Relaxed structures from a DFT study of Ti on Si's site at the Si core of the basal 90° Shockley partial in SiC (P63mc)

They can include metastable forms and reference structures, such as a clean host or a free molecule. Learned potentials proposed many of the starting structures, and made any amorphous part.

The defect in the dipole's cell (C448Si447Ti), relaxed in r2SCAN:
896
Lattice="19.5304 -20.1947 -1.4829 17.7455 20.1947 1.5496 0 0 12.3107" pbc="T T T"
C 7.012 -2.979 -0.083
Si 5.334 -2.254 -0.101
C 19.105 -17.97 -0.023
Si 20.902 -17.345 -0.028
C 20.984 -15.451 -0.005
C 15.69 -15.425 -0.002
Si 17.463 -14.802 0
Si 22.777 -14.826 -0.001
C 17.5 -12.908 0.018
C 22.815 -12.92 0.023
Si 15.736 -12.277 0.02
Si 21.042 -12.286 0.023
Si 26.389 -12.314 0.045
C 10.429 -10.417 0.027
C 15.736 -10.397 0.036
C 21.053 -10.39 0.04
Si 13.963 -9.78 0.036
Si 19.272 -9.76 0.041
Si 24.62 -9.746 0.047
C 8.648 -7.952 0.006
Si 10.421 -7.358 0.039
C 31.816 -5.322 0.031
Si 6.935 -4.853 -0.032
Si 28.19 -4.577 0.04
C 33.74 -2.812 0.005
C 28.195 -2.588 0.02
Si 31.973 -2.151 -0.002
C 26.4 -10.395 0.05
C 13.941 -7.901 0.052
C 19.251 -7.863 0.058
C 24.618 -7.827 0.059
C 29.974 -7.824 0.052
Si 15.696 -7.26 0.06
Si 21.023 -7.23 0.062
Si 26.402 -7.175 0.061
C 10.413 -5.509 0.062
C 15.645 -5.376 0.082
C 20.97 -5.338 0.079
C 26.391 -5.25 0.071
Si 12.139 -4.82 0.084
Si 17.392 -4.728 0.085
Si 22.739 -4.691 0.083
C 12.084 -2.934 0.13
C 17.277 -2.836 0.105
C 22.624 -2.797 0.105
Si 15.481 -2.219 0.119
Si 20.795 -2.187 0.104
Si 26.266 -2.074 0.104
C 15.254 -0.334 0.146
C 20.578 -0.304 0.121
Si 18.77 0.323 0.117
Si 24.11 0.394 0.146
Si 10.321 -2.408 0.156
C 26.003 -0.18 0.212
Si 13.427 0.278 0.194
C 9.897 -0.574 0.452
C 8.31 -0.559 1.101
Si 7.891 -2.392 1.442
C 2.932 -0.318 1.419
Si 4.76 0.293 1.369
C 4.939 2.184 1.433
Si 6.778 2.768 1.44
Si 18.247 -17.332 1.519
C 23.657 -15.471 1.534
C 18.33 -15.441 1.536
Si 14.835 -14.776 1.54
Si 20.111 -14.812 1.537
Si 7.767 -7.351 1.539
C 7.78 -5.495 1.522
C 4.438 -2.875 1.45
C 31.019 -2.776 1.548
Si 2.714 -2.213 1.456
Si 34.673 -2.185 1.539
C 29.696 -0.258 1.482
C 34.886 -0.291 1.513
Si 36.687 0.333 1.515
Si 31.433 0.379 1.485
C 31.588 2.272 1.526
Si 33.361 2.881 1.531
C 6.82 4.677 1.495
Si 10.43 10.439 1.543
C 15.8 12.31 1.533
C 21.1 12.284 1.535
Si 17.585 12.932 1.53
Si 22.872 12.887 1.536
Si 12.244 12.973 1.53
C 17.646 14.824 1.51
C 22.909 14.764 1.513
Si 14.102 15.485 1.51
Si 19.436 15.452 1.504
C 19.556 17.349 1.474
Si 17.812 17.996 1.478
C 14.858 -12.894 1.557
C 20.152 -12.912 1.558
C 25.489 -12.944 1.577
Si 13.092 -12.273 1.558
Si 18.383 -12.283 1.56
Si 23.713 -12.294 1.567
C 13.088 -10.406 1.572
C 18.389 -10.394 1.577
C 23.726 -10.388 1.582
Si 11.313 -9.808 1.569
Si 16.613 -9.765 1.578
Si 21.943 -9.753 1.582
Si 27.292 -9.746 1.592
C 11.302 -7.946 1.578
C 16.588 -7.876 1.596
C 21.93 -7.848 1.597
C 27.297 -7.817 1.597
Si 13.054 -7.299 1.593
Si 18.352 -7.243 1.6
Si 23.709 -7.207 1.601
Si 29.082 -7.171 1.59
C 13.019 -5.425 1.618
C 18.295 -5.355 1.619
C 23.671 -5.306 1.615
C 29.098 -5.235 1.581
Si 9.543 -4.918 1.602
Si 14.752 -4.753 1.626
Si 20.054 -4.714 1.621
Si 30.935 -4.668 1.571
Si 25.452 -4.639 1.616
C 19.934 -2.821 1.639
C 25.368 -2.732 1.637
Si 18.125 -2.202 1.644
Si 23.5 -2.155 1.641
Si 29.238 -2.067 1.557
Si 21.438 0.34 1.65
C 10.509 2.085 1.647
C 15.938 2.202 1.643
C 21.254 2.23 1.629
C 26.431 2.401 1.632
Si 12.303 2.769 1.644
Si 17.7 2.838 1.63
Si 22.991 2.878 1.63
Si 28.173 3.021 1.551
C 12.236 4.672 1.602
C 17.614 4.726 1.604
C 22.923 4.761 1.601
C 28.179 4.871 1.557
Si 8.627 5.288 1.561
Si 14.02 5.332 1.6
Si 19.378 5.366 1.599
Si 24.666 5.431 1.59
Si 29.95 5.45 1.553
C 8.636 7.22 1.554
C 13.992 7.24 1.576
C 19.339 7.258 1.579
C 24.643 7.301 1.576
C 29.954 7.319 1.567
Si 12.204 7.865 1.568
Si 17.558 7.88 1.575
Si 22.869 7.895 1.576
Si 28.18 7.92 1.568
C 12.207 9.778 1.551
C 17.551 9.771 1.556
C 22.857 9.766 1.561
Si 15.776 10.408 1.551
Si 21.089 10.397 1.555
Si 26.398 10.38 1.566
C 9.558 -3.087 1.666
C 14.651 -2.86 1.656
Si 12.867 -2.261 1.678
C 17.919 -0.317 1.656
C 23.265 -0.274 1.668
Si 16.105 0.309 1.674
C 12.576 -0.378 1.76
Si 10.705 0.185 1.891
Si 26.663 0.568 1.879
Si 7.492 0.207 2.749
C 5.62 -0.36 2.879
Si 28.864 0.548 2.887
Si 6.935 -4.853 3.046
C 7.012 -2.979 2.994
Si 5.334 -2.253 2.977
C 32.263 -0.264 3.031
Si 2.074 0.321 2.968
C 7.685 2.105 2.969
C 2.242 2.213 2.989
Si 4.056 2.827 2.981
Si 5.93 5.333 3.035
C 20.29 14.808 3.048
Si 22.071 15.422 3.043
Si 16.78 15.465 3.046
C 16.899 17.363 3.023
C 19.105 -17.969 3.056
Si 20.902 -17.345 3.051
C 20.984 -15.451 3.073
C 15.69 -15.424 3.076
Si 17.463 -14.802 3.078
Si 22.777 -14.826 3.077
C 17.5 -12.908 3.096
C 22.815 -12.921 3.101
Si 15.737 -12.276 3.098
Si 21.042 -12.286 3.1
Si 26.389 -12.314 3.123
C 10.428 -10.416 3.105
C 15.736 -10.397 3.114
C 21.053 -10.39 3.117
C 26.4 -10.395 3.128
Si 13.963 -9.78 3.114
Si 19.272 -9.76 3.119
Si 24.62 -9.747 3.125
C 8.648 -7.952 3.084
C 13.941 -7.901 3.13
C 19.251 -7.863 3.136
C 24.616 -7.83 3.137
C 29.974 -7.825 3.13
Si 10.421 -7.358 3.116
Si 15.696 -7.26 3.138
Si 21.023 -7.23 3.139
Si 26.4 -7.177 3.138
C 10.413 -5.508 3.14
C 26.385 -5.254 3.148
C 31.817 -5.321 3.114
Si 28.182 -4.578 3.121
C 33.744 -2.814 3.085
C 28.173 -2.61 3.099
Si 31.978 -2.149 3.077
Si 34.049 0.348 3.053
C 34.209 2.24 3.067
C 29.017 2.401 3.071
Si 9.544 2.693 3.139
Si 30.773 2.946 3.07
C 9.528 4.627 3.118
C 14.935 4.71 3.144
C 20.275 4.738 3.141
C 25.544 4.836 3.133
C 30.815 4.819 3.087
Si 11.32 5.297 3.131
Si 16.708 5.354 3.138
Si 22.03 5.383 3.136
Si 27.301 5.469 3.101
C 11.311 7.221 3.109
C 16.671 7.252 3.117
C 21.995 7.268 3.117
C 27.294 7.328 3.106
Si 9.531 7.866 3.094
Si 14.884 7.873 3.112
Si 20.219 7.884 3.114
Si 25.519 7.913 3.113
C 9.537 9.79 3.083
C 14.882 9.772 3.093
C 20.207 9.768 3.097
C 25.511 9.774 3.106
Si 13.105 10.416 3.087
Si 18.438 10.404 3.092
Si 23.738 10.386 3.098
C 13.128 12.328 3.072
C 18.458 12.3 3.072
C 23.739 12.259 3.08
Si 14.921 12.944 3.069
Si 20.235 12.919 3.07
C 14.978 14.84 3.051
C 15.644 -5.376 3.16
C 20.97 -5.338 3.156
Si 12.139 -4.82 3.161
Si 17.392 -4.728 3.162
Si 22.74 -4.691 3.158
C 12.084 -2.934 3.208
C 17.276 -2.836 3.182
C 22.626 -2.796 3.175
Si 10.321 -2.408 3.233
Si 15.481 -2.219 3.196
Si 20.796 -2.187 3.176
Si 26.234 -2.078 3.191
C 15.253 -0.334 3.222
C 20.587 -0.303 3.185
Si 18.773 0.323 3.188
Si 24.057 0.371 3.24
C 13.244 2.171 3.195
C 18.606 2.215 3.171
C 23.868 2.261 3.174
Si 15.018 2.818 3.177
Si 20.357 2.851 3.164
Si 25.568 2.978 3.168
C 25.852 -0.225 3.336
Si 13.426 0.278 3.271
C 9.897 -0.574 3.53
C 8.31 -0.558 4.179
Si 4.76 0.293 4.447
C 4.438 -2.875 4.528
Si 7.891 -2.392 4.52
Si 2.715 -2.213 4.534
C 2.932 -0.318 4.497
C 29.629 -0.188 4.466
Si 31.418 0.386 4.549
C 4.939 2.184 4.511
Si 6.778 2.768 4.517
C 18.009 19.892 4.535
Si 18.244 -17.333 4.597
C 23.657 -15.471 4.612
C 18.328 -15.441 4.614
Si 14.832 -14.778 4.617
Si 20.11 -14.812 4.615
C 14.857 -12.895 4.634
C 20.151 -12.913 4.635
Si 13.091 -12.274 4.636
Si 18.383 -12.283 4.638
Si 23.713 -12.295 4.645
C 13.088 -10.407 4.65
Si 11.313 -9.808 4.647
Si 7.767 -7.351 4.617
C 7.78 -5.495 4.6
Si 30.927 -4.659 4.648
C 31.001 -2.759 4.624
Si 34.674 -2.185 4.618
Si 29.211 -2.046 4.606
C 34.887 -0.291 4.596
Si 36.687 0.333 4.595
C 31.59 2.276 4.602
Si 33.362 2.882 4.608
Si 28.168 3.023 4.621
C 6.82 4.677 4.572
C 28.177 4.871 4.63
Si 8.627 5.288 4.638
Si 29.948 5.451 4.629
C 8.636 7.22 4.632
C 29.954 7.32 4.644
Si 12.204 7.865 4.646
Si 28.179 7.921 4.647
C 12.207 9.778 4.629
C 17.55 9.771 4.634
C 22.856 9.767 4.639
Si 10.43 10.439 4.621
Si 15.776 10.408 4.629
Si 21.088 10.398 4.633
Si 26.397 10.38 4.644
C 15.8 12.31 4.611
C 21.1 12.284 4.613
Si 17.585 12.932 4.608
Si 22.872 12.887 4.614
Si 12.244 12.973 4.61
C 17.646 14.824 4.588
C 22.909 14.764 4.591
Si 14.103 15.484 4.589
Si 19.436 15.452 4.582
C 19.556 17.349 4.552
Si 17.813 17.996 4.557
C 25.489 -12.944 4.655
C 18.389 -10.394 4.654
C 23.725 -10.389 4.659
Si 16.613 -9.766 4.656
Si 21.942 -9.754 4.66
Si 27.292 -9.746 4.67
C 11.302 -7.946 4.656
C 16.588 -7.876 4.674
C 21.928 -7.85 4.675
C 27.297 -7.818 4.674
Si 13.054 -7.299 4.671
Si 18.352 -7.243 4.678
Si 23.706 -7.21 4.678
Si 29.081 -7.17 4.668
C 13.019 -5.425 4.696
C 18.295 -5.355 4.696
C 23.665 -5.31 4.693
C 29.094 -5.237 4.659
Si 9.543 -4.918 4.68
Si 14.752 -4.753 4.703
Si 20.054 -4.714 4.698
Si 25.445 -4.647 4.695
C 9.558 -3.088 4.744
C 14.652 -2.86 4.734
C 19.934 -2.82 4.713
C 25.349 -2.749 4.72
Si 18.125 -2.201 4.72
Si 23.485 -2.157 4.721
C 17.918 -0.316 4.728
Si 16.105 0.309 4.749
Si 21.413 0.339 4.732
C 10.51 2.085 4.725
C 15.937 2.202 4.72
C 21.245 2.23 4.707
C 26.429 2.39 4.704
Si 12.303 2.769 4.722
Si 17.699 2.838 4.706
Si 22.982 2.878 4.705
C 12.237 4.672 4.679
C 17.613 4.726 4.681
C 22.918 4.762 4.678
Si 14.02 5.332 4.677
Si 19.378 5.366 4.676
Si 24.661 5.435 4.669
C 13.992 7.24 4.654
C 19.339 7.258 4.656
C 24.641 7.303 4.654
Si 17.558 7.88 4.653
Si 22.868 7.896 4.653
Si 12.868 -2.261 4.756
C 12.577 -0.378 4.838
C 23.21 -0.279 4.756
Si 26.624 0.544 4.932
Si 10.705 0.185 4.968
Si 7.493 0.207 5.827
C 5.621 -0.36 5.957
Si 2.074 0.321 6.046
Si 28.82 0.553 5.951
C 7.686 2.105 6.047
C 19.103 -17.97 6.133
Si 20.901 -17.346 6.128
Si 6.935 -4.853 6.124
C 7.012 -2.979 6.072
Si 5.334 -2.253 6.055
C 32.234 -0.262 6.103
Si 34.034 0.349 6.128
C 2.242 2.213 6.067
C 34.205 2.239 6.146
C 29.005 2.4 6.141
Si 4.056 2.826 6.059
Si 30.765 2.942 6.145
Si 5.93 5.333 6.113
C 18.458 12.3 6.15
Si 14.921 12.944 6.147
Si 20.234 12.919 6.148
C 14.978 14.84 6.131
C 20.29 14.808 6.126
Si 22.071 15.422 6.121
Si 16.78 15.465 6.124
C 16.899 17.363 6.102
C 20.984 -15.451 6.15
C 15.687 -15.426 6.153
Si 17.461 -14.803 6.156
Si 22.776 -14.827 6.155
C 17.499 -12.909 6.173
C 22.815 -12.921 6.179
Si 15.735 -12.278 6.176
Si 21.041 -12.287 6.178
Si 26.389 -12.314 6.201
C 10.428 -10.418 6.183
C 15.736 -10.398 6.192
C 21.052 -10.391 6.195
C 26.399 -10.395 6.205
Si 13.963 -9.781 6.192
Si 19.272 -9.76 6.197
Si 24.619 -9.747 6.202
C 8.648 -7.952 6.161
C 13.941 -7.901 6.208
C 19.25 -7.864 6.214
C 24.615 -7.83 6.215
C 29.973 -7.824 6.208
Si 10.421 -7.358 6.194
Si 15.696 -7.259 6.215
Si 21.021 -7.231 6.217
Si 26.399 -7.178 6.216
C 10.413 -5.508 6.217
C 15.645 -5.375 6.238
C 20.967 -5.339 6.233
C 26.383 -5.258 6.225
C 31.813 -5.316 6.19
Si 12.139 -4.819 6.239
Si 17.393 -4.727 6.24
Si 22.735 -4.694 6.236
Si 28.178 -4.573 6.194
C 33.736 -2.811 6.161
C 28.164 -2.599 6.168
Si 31.967 -2.148 6.154
C 18.6 2.216 6.248
C 23.857 2.261 6.248
Si 9.545 2.693 6.216
Si 20.35 2.853 6.241
Si 25.562 2.972 6.236
C 9.528 4.627 6.195
C 14.935 4.71 6.222
C 20.272 4.739 6.218
C 25.541 4.834 6.207
C 30.811 4.816 6.164
Si 11.32 5.297 6.209
Si 16.709 5.353 6.216
Si 22.027 5.384 6.213
Si 27.298 5.466 6.177
C 11.311 7.221 6.187
C 16.671 7.252 6.195
C 21.994 7.269 6.195
C 27.293 7.326 6.184
Si 9.531 7.866 6.172
Si 14.885 7.873 6.19
Si 20.218 7.884 6.192
Si 25.519 7.914 6.19
C 9.537 9.789 6.161
C 14.882 9.772 6.171
C 20.207 9.768 6.175
C 25.511 9.774 6.184
Si 13.105 10.416 6.166
Si 18.438 10.404 6.17
Si 23.738 10.386 6.176
C 13.128 12.328 6.151
C 23.739 12.259 6.157
C 12.084 -2.934 6.285
C 17.279 -2.834 6.26
C 22.614 -2.801 6.254
Si 10.321 -2.408 6.311
Si 15.482 -2.219 6.273
Si 20.788 -2.186 6.255
Si 26.214 -2.077 6.263
C 15.256 -0.334 6.3
C 20.559 -0.303 6.263
Si 13.428 0.278 6.349
Si 18.761 0.323 6.266
Si 24.02 0.369 6.31
C 13.245 2.171 6.273
Si 15.019 2.818 6.255
C 25.8 -0.228 6.393
C 9.898 -0.574 6.607
C 8.31 -0.558 7.257
C 29.593 -0.185 7.53
Si 4.76 0.293 7.525
C 4.439 -2.876 7.606
Si 7.891 -2.392 7.598
Si 2.715 -2.213 7.611
C 2.933 -0.318 7.575
Si 31.391 0.386 7.628
C 4.939 2.184 7.589
Si 6.778 2.768 7.595
C 19.556 17.349 7.63
Si 17.813 17.996 7.635
C 18.009 19.892 7.615
Si 18.242 -17.333 7.675
C 23.657 -15.471 7.689
C 18.327 -15.442 7.691
Si 14.829 -14.781 7.695
Si 20.11 -14.812 7.693
C 14.855 -12.897 7.712
C 20.151 -12.913 7.713
C 25.489 -12.944 7.732
Si 13.09 -12.276 7.714
Si 18.382 -12.283 7.715
Si 23.712 -12.295 7.723
C 13.087 -10.409 7.727
C 18.389 -10.394 7.732
C 23.725 -10.389 7.737
Si 11.313 -9.808 7.724
Si 16.613 -9.766 7.734
Si 21.942 -9.755 7.737
Si 27.291 -9.746 7.748
C 11.302 -7.946 7.733
Si 7.767 -7.351 7.694
Si 13.054 -7.299 7.749
Si 29.08 -7.169 7.745
C 7.78 -5.495 7.677
C 29.091 -5.234 7.735
Si 30.923 -4.656 7.726
C 30.994 -2.755 7.702
Si 34.669 -2.184 7.695
Si 29.2 -2.04 7.674
C 34.877 -0.291 7.67
Si 36.682 0.333 7.671
C 31.582 2.274 7.678
Si 33.356 2.88 7.686
Si 28.16 3.014 7.695
C 6.82 4.677 7.65
C 28.175 4.864 7.707
Si 8.627 5.288 7.716
Si 24.659 5.435 7.743
Si 29.945 5.446 7.707
C 8.636 7.22 7.71
C 13.992 7.239 7.732
C 19.339 7.258 7.734
C 24.641 7.304 7.731
C 29.953 7.317 7.722
Si 12.204 7.865 7.724
Si 17.558 7.88 7.731
Si 22.867 7.896 7.731
Si 28.179 7.918 7.724
C 12.207 9.778 7.706
C 17.55 9.771 7.712
C 22.856 9.767 7.717
Si 10.43 10.439 7.699
Si 15.777 10.408 7.707
Si 21.088 10.398 7.711
Si 26.397 10.379 7.722
C 15.801 12.31 7.689
C 21.1 12.284 7.69
Si 17.585 12.932 7.686
Si 22.872 12.887 7.691
Si 12.243 12.976 7.687
C 17.646 14.824 7.666
C 22.909 14.764 7.668
Si 14.1 15.486 7.666
Si 19.436 15.452 7.66
C 16.588 -7.876 7.751
C 21.927 -7.851 7.753
C 27.296 -7.817 7.753
Si 18.352 -7.243 7.756
Si 23.705 -7.21 7.756
C 13.02 -5.425 7.774
C 18.295 -5.355 7.775
C 23.662 -5.312 7.771
Si 9.543 -4.918 7.758
Si 14.753 -4.753 7.781
Si 20.054 -4.713 7.777
Si 25.441 -4.65 7.769
C 9.558 -3.088 7.821
C 14.652 -2.859 7.811
C 19.935 -2.819 7.796
C 25.337 -2.757 7.792
Si 12.868 -2.261 7.834
Si 18.125 -2.2 7.8
Si 23.473 -2.156 7.796
C 17.919 -0.315 7.813
C 23.166 -0.282 7.821
Si 16.105 0.309 7.83
Si 21.39 0.339 7.804
C 10.51 2.085 7.803
C 15.937 2.202 7.799
C 21.237 2.231 7.783
C 26.419 2.387 7.771
Si 12.304 2.769 7.8
Si 17.699 2.837 7.786
Si 22.974 2.881 7.777
C 12.237 4.672 7.757
C 17.614 4.726 7.76
C 22.916 4.764 7.754
Si 14.02 5.331 7.755
Si 19.378 5.366 7.755
C 12.578 -0.378 7.916
Si 10.706 0.185 8.046
Si 26.582 0.53 7.958
Si 7.493 0.207 8.904
C 5.621 -0.36 9.034
C 7.012 -2.979 9.15
Si 5.334 -2.254 9.132
Si 2.074 0.321 9.122
Si 28.765 0.527 9.056
C 7.686 2.105 9.124
C 2.241 2.213 9.144
Si 4.056 2.826 9.136
C 19.103 -17.97 9.21
Si 20.901 -17.345 9.206
C 20.984 -15.451 9.228
C 15.688 -15.425 9.231
Si 17.461 -14.802 9.233
Si 22.776 -14.827 9.232
C 8.648 -7.953 9.239
Si 6.935 -4.853 9.201
C 33.734 -2.809 9.238
C 28.155 -2.598 9.239
Si 31.964 -2.145 9.23
C 32.224 -0.257 9.182
Si 34.028 0.35 9.205
C 34.202 2.24 9.223
C 28.997 2.381 9.213
Si 30.756 2.934 9.22
C 30.808 4.81 9.242
Si 5.93 5.333 9.191
Si 9.531 7.866 9.249
C 9.537 9.789 9.238
C 14.882 9.772 9.249
Si 13.105 10.417 9.243
Si 18.438 10.404 9.247
C 13.127 12.329 9.228
C 18.458 12.299 9.228
C 23.74 12.259 9.235
Si 14.921 12.945 9.224
Si 20.235 12.919 9.225
C 14.977 14.842 9.207
C 20.29 14.808 9.203
Si 22.071 15.422 9.199
Si 16.779 15.466 9.201
C 16.896 17.364 9.179
C 17.499 -12.908 9.251
C 22.815 -12.921 9.257
Si 15.735 -12.279 9.253
Si 21.042 -12.286 9.256
Si 26.389 -12.314 9.278
C 10.429 -10.418 9.26
C 15.736 -10.398 9.269
C 21.052 -10.39 9.273
C 26.399 -10.395 9.283
Si 13.963 -9.781 9.269
Si 19.272 -9.76 9.274
Si 24.619 -9.747 9.28
C 13.941 -7.902 9.285
C 19.251 -7.863 9.291
C 24.615 -7.83 9.292
C 29.973 -7.823 9.285
Si 10.421 -7.358 9.272
Si 15.696 -7.259 9.293
Si 21.023 -7.23 9.295
Si 26.399 -7.177 9.294
C 10.413 -5.509 9.295
C 15.645 -5.375 9.315
C 20.969 -5.337 9.312
C 26.381 -5.254 9.304
C 31.814 -5.317 9.265
Si 12.139 -4.82 9.316
Si 17.392 -4.727 9.318
Si 22.738 -4.691 9.316
Si 28.175 -4.574 9.269
C 17.278 -2.835 9.339
C 22.622 -2.796 9.341
Si 20.792 -2.185 9.338
Si 26.203 -2.081 9.324
C 18.603 2.216 9.329
C 23.849 2.262 9.317
Si 9.545 2.692 9.294
Si 15.018 2.818 9.334
Si 20.353 2.852 9.322
Si 25.552 2.98 9.298
C 9.528 4.627 9.273
C 14.935 4.71 9.3
C 20.274 4.738 9.298
C 25.539 4.837 9.281
Si 11.32 5.297 9.287
Si 16.709 5.353 9.295
Si 22.029 5.383 9.292
Si 27.3 5.459 9.256
C 11.31 7.22 9.265
C 16.671 7.252 9.273
C 21.995 7.268 9.273
C 27.295 7.321 9.262
Si 14.884 7.873 9.268
Si 20.219 7.884 9.27
Si 25.52 7.911 9.268
C 20.207 9.768 9.253
C 25.511 9.772 9.261
Si 23.738 10.385 9.253
C 12.084 -2.934 9.363
Si 10.321 -2.408 9.389
Si 15.481 -2.219 9.352
C 15.255 -0.334 9.379
C 20.574 -0.301 9.357
C 25.714 -0.249 9.389
Si 13.427 0.278 9.427
Si 18.767 0.323 9.352
Si 23.978 0.369 9.359
C 13.245 2.171 9.351
C 9.898 -0.574 9.685
C 8.31 -0.559 10.334
C 29.63 -0.224 10.56
Si 4.76 0.293 10.602
C 4.438 -2.875 10.683
Si 7.891 -2.392 10.675
Si 2.715 -2.213 10.688
Si 29.213 -2.063 10.736
C 2.932 -0.318 10.651
C 34.88 -0.291 10.744
Si 36.683 0.333 10.747
Si 31.403 0.396 10.723
C 4.939 2.184 10.666
Si 6.778 2.768 10.673
C 6.82 4.677 10.728
C 17.646 14.825 10.743
C 22.909 14.763 10.746
Si 14.1 15.487 10.742
Si 19.436 15.452 10.737
C 19.556 17.349 10.707
Si 17.812 17.996 10.712
C 18.008 19.892 10.69
Si 18.244 -17.333 10.752
C 23.657 -15.471 10.767
C 18.328 -15.441 10.768
Si 14.831 -14.781 10.773
Si 20.11 -14.812 10.77
C 14.856 -12.897 10.79
C 20.151 -12.913 10.791
C 25.489 -12.944 10.81
Si 13.091 -12.275 10.79
Si 18.383 -12.283 10.793
Si 23.713 -12.294 10.801
C 13.088 -10.408 10.804
C 18.389 -10.394 10.81
C 23.726 -10.388 10.815
Si 11.313 -9.808 10.801
Si 16.613 -9.766 10.811
Si 21.943 -9.754 10.815
Si 27.292 -9.746 10.825
C 11.302 -7.946 10.811
C 16.588 -7.876 10.829
C 21.929 -7.849 10.831
C 27.297 -7.817 10.83
Si 7.767 -7.351 10.772
Si 13.054 -7.299 10.826
Si 18.352 -7.243 10.833
Si 23.708 -7.207 10.834
Si 29.081 -7.17 10.822
C 7.78 -5.495 10.755
C 23.668 -5.306 10.85
C 29.094 -5.232 10.81
Si 9.543 -4.918 10.835
Si 30.929 -4.662 10.802
C 31.003 -2.762 10.779
Si 34.671 -2.184 10.771
Si 26.545 0.528 10.829
C 31.581 2.278 10.758
C 26.41 2.396 10.832
Si 33.357 2.882 10.764
Si 28.16 2.989 10.767
C 12.236 4.672 10.835
C 17.614 4.726 10.838
C 22.921 4.762 10.835
C 28.177 4.851 10.788
Si 8.627 5.288 10.794
Si 14.02 5.332 10.833
Si 19.378 5.366 10.833
Si 24.664 5.431 10.824
Si 29.945 5.441 10.786
C 8.636 7.22 10.787
C 13.992 7.24 10.81
C 19.339 7.258 10.812
C 24.643 7.301 10.81
C 29.953 7.313 10.8
Si 12.204 7.865 10.801
Si 17.558 7.88 10.809
Si 22.869 7.895 10.809
Si 28.18 7.918 10.801
C 12.206 9.778 10.784
C 17.551 9.771 10.789
C 22.857 9.766 10.795
Si 10.43 10.439 10.776
Si 15.777 10.408 10.784
Si 21.089 10.397 10.788
Si 26.398 10.379 10.799
C 15.801 12.31 10.766
C 21.1 12.283 10.768
Si 17.585 12.932 10.763
Si 22.872 12.887 10.769
Si 12.243 12.975 10.763
C 13.019 -5.425 10.851
C 18.295 -5.355 10.853
Si 14.752 -4.753 10.859
Si 20.054 -4.713 10.855
Si 25.449 -4.641 10.853
C 9.558 -3.088 10.899
C 14.652 -2.86 10.889
C 19.934 -2.82 10.875
C 25.36 -2.735 10.884
Si 12.868 -2.261 10.911
Si 18.125 -2.201 10.879
Si 23.49 -2.152 10.883
C 17.919 -0.316 10.893
C 23.23 -0.273 10.931
Si 16.105 0.309 10.909
Si 21.421 0.34 10.902
C 10.51 2.085 10.881
C 15.937 2.202 10.877
C 21.249 2.231 10.866
Si 12.303 2.769 10.878
Si 17.7 2.838 10.865
Si 22.985 2.88 10.858
C 12.577 -0.378 10.993
Si 10.705 0.185 11.124
Si 7.492 0.207 11.982
C 5.62 -0.36 12.112
Si 2.074 0.321 12.2
Ti 28.659 0.398 12.162
C 7.685 2.105 12.202
C 2.242 2.213 12.222
Si 4.056 2.826 12.214
C 32.245 -0.264 12.257
Si 34.04 0.348 12.282
C 34.205 2.239 12.299
C 28.996 2.384 12.31
Si 30.758 2.929 12.305
C 30.81 4.808 12.322
Si 5.93 5.333 12.268
Si 27.305 5.462 12.332
C 11.31 7.221 12.342
C 27.296 7.324 12.338
Si 9.531 7.866 12.327
Si 14.884 7.873 12.346
Si 20.219 7.884 12.348
Si 25.521 7.911 12.346
C 9.537 9.79 12.316
C 14.882 9.772 12.326
C 20.208 9.768 12.33
C 25.512 9.772 12.339
Si 13.105 10.416 12.32
Si 18.438 10.404 12.325
Si 23.738 10.386 12.331
C 13.128 12.328 12.304
C 18.458 12.3 12.305
C 23.74 12.259 12.313
Si 14.921 12.945 12.301
Si 20.235 12.919 12.303
C 14.977 14.841 12.283
C 20.29 14.807 12.281
Si 22.071 15.422 12.276
Si 16.78 15.466 12.279
C 16.897 17.363 12.256
C 13.245 2.171 12.429
C 18.606 2.215 12.407
C 23.875 2.267 12.403
Si 9.544 2.693 12.372
Si 15.018 2.818 12.411
Si 20.357 2.853 12.4
Si 25.576 2.97 12.388
C 9.528 4.627 12.351
C 14.935 4.71 12.377
C 20.275 4.738 12.376
C 25.549 4.83 12.363
Si 11.32 5.297 12.364
Si 16.709 5.354 12.372
Si 22.03 5.382 12.37
C 16.671 7.252 12.35
C 21.996 7.268 12.351
C 18.009 19.892 13.766
